Relaxed structures from a DFT study of the (21-32) twin boundary in WC-type TaN

They can include metastable forms and reference structures, such as a clean host or a free molecule. Learned potentials proposed many of the starting structures, and made any amorphous part.

One form of the boundary (34 N and 34 Ta atoms), relaxed in r2SCAN:
68
Lattice="4.1164 0 0 -0.0732 6.5428 0 0 0 28.4476" pbc="T T T"
Ta 1.165 4.204 0.142
N 3.228 4.865 0.671
Ta 0.191 0.286 0.937
N 2.252 0.95 1.464
Ta 3.271 2.907 1.747
N 1.205 3.58 2.296
Ta 2.215 5.546 2.55
N 0.146 6.201 3.061
Ta 1.26 1.625 3.344
N 3.344 2.253 3.789
Ta 0.15 4.232 4.198
N 2.326 5.043 4.578
Ta 3.329 0.399 4.933
N 1.281 0.778 5.33
Ta 1.146 2.426 6.44
Ta 1.337 5.403 6.481
N 3.259 1.896 6.855
N 3.896 5.674 7.71
Ta 3.046 3.714 7.976
N 0.999 3.021 8.517
Ta 3.982 1.018 8.733
N 1.94 0.46 9.385
Ta 0.887 5.019 9.542
N 2.935 4.344 10.091
Ta 1.909 2.371 10.359
N 3.963 1.709 10.881
Ta 2.88 6.299 11.159
N 0.829 5.636 11.704
Ta 3.93 3.672 11.957
N 1.87 3.01 12.494
Ta 0.855 1.044 12.767
N 2.915 0.388 13.295
Ta 1.83 4.962 13.563
N 3.886 4.301 14.094
Ta 2.878 2.339 14.365
N 0.815 1.677 14.895
Ta 3.852 6.257 15.161
N 1.791 5.593 15.688
Ta 0.772 3.636 15.971
N 2.838 2.963 16.519
Ta 1.828 0.997 16.774
N 3.897 0.341 17.285
Ta 2.783 4.917 17.567
N 0.699 4.289 18.013
Ta 3.893 2.31 18.422
N 1.717 1.5 18.802
Ta 0.714 6.144 19.157
N 2.762 5.765 19.554
Ta 2.706 1.14 20.705
Ta 2.898 4.117 20.663
N 0.784 4.646 21.079
N 0.148 0.869 21.934
Ta 0.997 2.829 22.199
N 3.044 3.521 22.74
Ta 0.061 5.524 22.957
N 2.103 6.083 23.609
Ta 3.157 1.524 23.766
N 1.108 2.199 24.315
Ta 2.135 4.172 24.582
N 0.08 4.834 25.105
Ta 1.164 0.244 25.382
N 3.214 0.906 25.928
Ta 0.113 2.871 26.181
N 2.173 3.532 26.718
Ta 3.189 5.499 26.991
N 1.128 6.155 27.519
Ta 2.213 1.581 27.786
N 0.157 2.242 28.318

One form of the boundary (30 N and 30 Ta atoms), relaxed in r2SCAN:
60
Lattice="4.1164 0 0 -0.0732 6.5428 0 0 0 25.187" pbc="T T T"
N 1.026 6.228 0.18
Ta 2.114 1.649 0.459
N 0.057 2.309 0.981
Ta 1.064 4.273 1.25
N 3.128 4.937 1.774
Ta 0.102 0.35 2.057
N 2.152 1.026 2.6
Ta 3.158 2.99 2.863
N 1.093 3.642 3.379
Ta 2.134 5.617 3.66
N 0.112 6.234 4.106
Ta 1.101 1.672 4.478
N 3.253 2.468 4.888
Ta 0.101 4.349 5.294
N 2.175 4.815 5.622
Ta 2.198 2.948 6.776
Ta 2.149 6.476 6.781
N 0.131 6.005 7.156
N 0.226 3.306 7.289
Ta 0.122 1.327 8.179
N 2.066 0.331 8.876
Ta 0.863 4.899 8.943
N 2.995 4.324 9.674
Ta 2.058 2.296 9.878
N -0.01 1.66 10.365
Ta 2.965 6.204 10.638
N 0.907 5.559 11.161
Ta 4.036 3.612 11.433
N 1.98 2.951 11.993
Ta 0.96 0.972 12.241
N 3.017 0.315 12.773
Ta 1.929 4.894 13.053
N 3.987 4.234 13.575
Ta 2.979 2.27 13.844
N 0.915 1.606 14.368
Ta 3.941 6.193 14.651
N 1.891 5.516 15.193
Ta 0.885 3.553 15.457
N 2.95 2.901 15.973
Ta 1.91 0.926 16.253
N 3.931 0.309 16.699
Ta 2.942 4.871 17.071
N 0.79 4.074 17.482
Ta 3.943 2.194 17.887
N 1.868 1.728 18.215
Ta 1.894 0.067 19.375
Ta 1.845 3.595 19.369
N 3.913 0.538 19.75
N 3.817 3.236 19.882
Ta 3.921 5.216 20.772
Ta 3.18 1.643 21.537
N 1.977 6.212 21.469
N 1.048 2.219 22.268
Ta 1.985 4.247 22.472
N 4.054 4.883 22.959
Ta 1.078 0.339 23.231
N 3.136 0.984 23.754
Ta 0.007 2.931 24.026
N 2.063 3.592 24.586
Ta 3.084 5.571 24.835

One form of the boundary (32 N and 32 Ta atoms), relaxed in r2SCAN:
64
Lattice="4.1164 0 0 -0.0732 6.5428 0 0 0 26.8675" pbc="T T T"
N 0.573 2.944 0.265
Ta 1.58 4.908 0.527
N 3.641 5.567 1.054
Ta 0.607 0.994 1.331
N 2.674 1.663 1.866
Ta 3.698 3.602 2.136
N 1.625 4.274 2.674
Ta 2.606 6.265 2.912
N 0.647 0.364 3.458
Ta 1.729 2.336 3.805
N 3.818 2.952 4.215
Ta 0.488 4.932 4.5
N 2.684 5.731 4.92
Ta 3.803 1.003 5.379
N 1.85 1.686 5.797
Ta 1.675 5.691 6.773
Ta 2.428 2.946 7.408
N 3.616 4.954 7.399
N 0.488 2.39 8.168
Ta 3.641 0.361 8.37
N 1.497 6.272 8.896
Ta 0.445 4.274 9.135
N 2.51 3.632 9.696
Ta 1.508 1.681 9.944
N 3.563 1.023 10.515
Ta 2.47 5.586 10.763
N 0.412 4.927 11.29
Ta 3.509 2.965 11.563
N 1.455 2.308 12.094
Ta 0.443 0.343 12.358
N 2.428 6.224 12.895
Ta 1.414 4.259 13.162
N 3.471 3.599 13.699
Ta 2.463 1.634 13.961
N 0.402 0.976 14.488
Ta 3.436 5.549 14.765
N 1.369 4.88 15.3
Ta 0.345 2.941 15.569
N 2.418 2.269 16.107
Ta 1.437 0.278 16.346
N 3.397 6.178 16.891
Ta 2.314 4.207 17.238
N 0.225 3.591 17.649
Ta 3.555 1.61 17.933
N 1.359 0.812 18.354
Ta 0.24 5.54 18.813
N 2.193 4.856 19.231
Ta 2.369 0.851 20.207
N 0.427 1.589 20.832
Ta 1.615 3.596 20.842
N 3.555 4.153 21.602
Ta 0.402 6.181 21.804
N 2.546 0.27 22.33
Ta 3.598 2.269 22.569
N 1.534 2.911 23.13
Ta 2.535 4.862 23.378
N 0.48 5.52 23.949
Ta 1.574 0.957 24.196
N 3.631 1.616 24.724
Ta 0.534 3.577 24.997
N 2.588 4.235 25.528
Ta 3.6 6.2 25.792
N 1.615 0.319 26.328
Ta 2.629 2.284 26.596

One form of the boundary (60 N and 60 Ta atoms), relaxed in r2SCAN:
120
Lattice="4.1896 -6.5428 0 4.0432 6.5428 0 0 0 25.6074" pbc="T T T"
N 1.087 -0.334 0.233
N 5.196 -0.346 0.233
Ta 2.1 1.622 0.517
Ta 6.22 1.614 0.507
N 4.221 -4.258 1.049
N 4.16 2.275 1.048
Ta 5.223 -2.301 1.317
Ta 5.163 4.26 1.303
N 3.174 -1.631 1.842
N 3.093 4.912 1.827
Ta 4.271 -6.206 2.105
Ta 4.23 0.332 2.13
N 6.303 0.959 2.564
N 2.15 1.003 2.661
Ta 3.143 2.965 2.893
Ta 3.165 -3.614 2.952
N 5.265 -2.925 3.426
N 5.185 3.731 3.359
Ta 2.185 -0.967 3.712
Ta 6.314 -0.92 3.699
N 4.296 -0.443 4.114
N 4.212 6.247 4.185
Ta 1.097 1.67 4.576
N 3.042 2.518 4.917
N 3.467 -4.062 5.001
Ta 4.172 4.281 5.185
Ta 4.272 -2.191 5.333
Ta 4.185 1.043 5.532
N 2.153 -1.894 5.728
N 6.375 -1.777 5.69
Ta 6.188 2.599 6.556
Ta 2.112 -0.241 6.922
Ta 2.258 2.967 6.913
Ta 6.376 -0.278 7.023
N 4.23 -0.642 7.194
N 4.2 5.746 7.428
N 5.107 -3.578 8.376
N 5.344 2.97 8.388
Ta 4.24 -5.47 8.484
Ta 4.178 1.118 8.481
N 2.118 0.353 9.007
N 6.234 0.344 9.075
Ta 5.116 -1.65 9.252
Ta 5.081 4.871 9.273
N 3.026 4.328 9.94
N 3.092 -2.202 9.951
Ta 2.048 2.363 10.081
Ta 6.176 2.354 10.134
N 4.174 -4.871 10.644
N 4.107 1.685 10.634
Ta 3.069 -0.293 10.892
Ta 7.183 -0.309 10.903
N 1.01 -0.952 11.421
N 5.122 -0.953 11.433
Ta 4.125 -2.902 11.713
Ta 4.046 3.629 11.715
N 1.999 2.971 12.254
N 6.107 2.967 12.257
Ta 0.982 1.007 12.498
Ta 5.091 0.995 12.515
N 3.037 0.346 13.037
N 7.146 0.334 13.037
Ta 2.013 -1.614 13.311
Ta 6.132 -1.622 13.321
N 4.073 -2.275 13.852
N 4.012 4.258 13.853
Ta 3.07 -4.26 14.106
Ta 3.01 2.301 14.121
N 5.14 -4.912 14.631
N 5.059 1.631 14.646
Ta 4.003 -0.332 14.934
Ta 3.962 6.206 14.909
N 1.93 -0.959 15.368
N 6.083 -1.003 15.465
Ta 5.089 -2.965 15.697
Ta 5.068 3.614 15.755
N 3.048 -3.731 16.163
N 2.968 2.925 16.23
Ta 1.918 0.92 16.503
Ta 6.047 0.967 16.516
N 3.937 0.443 16.918
N 4.021 -6.247 16.988
Ta 7.135 -1.67 17.379
N 5.191 -2.518 17.721
N 4.765 4.062 17.805
Ta 4.061 -4.281 17.989
Ta 3.961 2.191 18.137
Ta 4.048 -1.043 18.336
N 1.858 1.777 18.494
N 6.08 1.894 18.531
Ta 2.044 -2.599 19.36
Ta 5.975 -2.967 19.717
Ta 6.121 0.241 19.726
Ta 1.856 0.278 19.827
N 4.003 0.642 19.997
N 4.033 -5.746 20.231
N 2.889 -2.97 21.192
N 3.126 3.578 21.18
Ta 4.055 -1.118 21.285
Ta 3.993 5.47 21.288
N 6.115 -0.353 21.811
N 1.999 -0.344 21.879
Ta 3.152 -4.871 22.077
Ta 3.117 1.65 22.056
N 5.206 -4.328 22.744
N 5.141 2.202 22.754
Ta 2.057 -2.354 22.938
Ta 6.184 -2.363 22.885
N 4.126 -1.685 23.438
N 4.059 4.871 23.448
Ta 1.05 0.309 23.707
Ta 5.164 0.293 23.695
N 3.11 0.953 24.237
N 7.223 0.952 24.225
Ta 4.187 -3.629 24.519
Ta 4.107 2.902 24.516
N 2.125 -2.967 25.061
N 6.234 -2.971 25.058
Ta 3.141 -0.995 25.318
Ta 7.251 -1.007 25.301

The cleaved cell (34 N and 34 Ta atoms, net moment 1.3 μB), relaxed in r2SCAN:
68
Lattice="4.1164 0 0 -0.0732 6.5428 0 0 0 41.4476" pbc="T T F"
Ta 4.012 4.958 6.725
N 1.977 4.419 7.172
Ta 0.937 2.4 7.437
N 3.03 1.794 7.998
Ta 1.926 6.349 8.173
N 4.014 5.653 8.712
Ta 2.957 3.697 9.007
N 0.905 3.027 9.509
Ta 4.005 1.077 9.79
N 1.951 0.411 10.334
Ta 0.864 4.998 10.602
N 2.926 4.332 11.131
Ta 1.909 2.363 11.406
N 3.969 1.709 11.928
Ta 2.885 6.287 12.198
N 0.826 5.627 12.732
Ta 3.932 3.66 13
N 1.874 3 13.531
Ta 0.863 1.036 13.802
N 2.921 0.377 14.328
Ta 1.837 4.953 14.601
N 3.894 4.292 15.129
Ta 2.886 2.328 15.405
N 0.824 1.667 15.928
Ta 3.861 6.247 16.197
N 1.8 5.583 16.721
Ta 0.783 3.626 17.007
N 2.849 2.953 17.554
Ta 1.839 0.988 17.81
N 3.908 0.331 18.319
Ta 2.794 4.907 18.604
N 0.711 4.278 19.047
Ta 3.905 2.301 19.458
N 1.729 1.491 19.838
Ta 0.727 6.136 20.19
N 2.774 5.754 20.588
Ta 2.72 1.125 21.744
Ta 2.911 4.107 21.7
N 0.799 4.636 22.117
N 0.163 0.861 22.972
Ta 1.011 2.819 23.236
N 3.057 3.513 23.778
Ta 0.073 5.515 23.99
N 2.117 6.075 24.646
Ta 3.17 1.515 24.802
N 1.121 2.189 25.354
Ta 2.148 4.164 25.619
N 0.094 4.824 26.144
Ta 1.177 0.234 26.418
N 3.227 0.896 26.966
Ta 0.126 2.861 27.218
N 2.188 3.524 27.758
Ta 3.201 5.49 28.027
N 1.146 6.143 28.552
Ta 2.224 1.571 28.82
N 0.168 2.238 29.358
Ta 1.2 4.189 29.633
N 3.242 4.857 30.184
Ta 0.189 0.284 30.418
N 2.248 0.93 30.939
Ta 3.317 2.9 31.246
N 1.314 3.563 31.726
Ta 2.156 5.544 32.04
N 0.171 6.284 32.458
Ta 1.273 1.622 32.81
N 3.343 2.107 33.218
Ta 3.321 0.466 34.297
N 1.378 0.724 34.723

The cleaved cell (34 N and 34 Ta atoms, net moment 0.5 μB), relaxed in r2SCAN:
68
Lattice="4.1164 0 0 -0.0732 6.5428 0 0 0 41.4476" pbc="T T F"
Ta 3.999 0.983 6.896
N 1.962 0.448 7.343
Ta 0.848 4.97 7.61
N 2.942 4.365 8.168
Ta 1.911 2.378 8.346
N 3.999 1.68 8.883
Ta 2.869 6.267 9.179
N 0.816 5.597 9.679
Ta 3.916 3.646 9.963
N 1.863 2.98 10.505
Ta 0.849 1.025 10.774
N 2.912 0.36 11.3
Ta 1.82 4.931 11.578
N 3.879 4.276 12.099
Ta 2.872 2.313 12.373
N 0.809 1.651 12.901
Ta 3.847 6.23 13.168
N 1.786 5.566 13.693
Ta 0.768 3.609 13.979
N 2.835 2.935 14.524
Ta 1.825 0.971 14.782
N 3.893 0.314 15.29
Ta 2.78 4.89 15.577
N 0.698 4.261 16.017
Ta 3.89 2.284 16.428
N 1.714 1.474 16.81
Ta 0.714 6.119 17.163
N 2.761 5.738 17.56
Ta 2.708 1.108 18.716
Ta 2.901 4.088 18.668
N 0.787 4.618 19.084
N 0.155 0.843 19.937
Ta 1.002 2.803 20.206
N 3.049 3.496 20.745
Ta 0.065 5.499 20.961
N 2.109 6.058 21.613
Ta 3.163 1.499 21.772
N 1.114 2.173 22.32
Ta 2.14 4.147 22.587
N 0.086 4.808 23.11
Ta 1.169 0.219 23.387
N 3.22 0.881 23.933
Ta 0.118 2.845 24.186
N 2.178 3.507 24.722
Ta 3.195 5.475 24.996
N 1.133 6.13 25.524
Ta 2.219 1.555 25.792
N 0.163 2.215 26.322
Ta 1.17 4.179 26.591
N 3.234 4.842 27.122
Ta 0.198 0.262 27.394
N 2.258 0.924 27.922
Ta 3.275 2.875 28.194
N 1.207 3.553 28.739
Ta 2.219 5.523 28.997
N 0.155 6.179 29.526
Ta 1.273 1.605 29.824
N 3.354 2.22 30.233
Ta 0.16 4.184 30.595
N 2.31 4.991 31.021
Ta 3.349 0.318 31.422
N 1.303 0.8 31.831
Ta 1.224 2.562 32.887
Ta 1.265 5.435 32.88
N 3.341 2.29 33.259
N 3.354 5.78 33.369
Ta 3.318 4.023 34.277
N 1.261 4.006 34.551
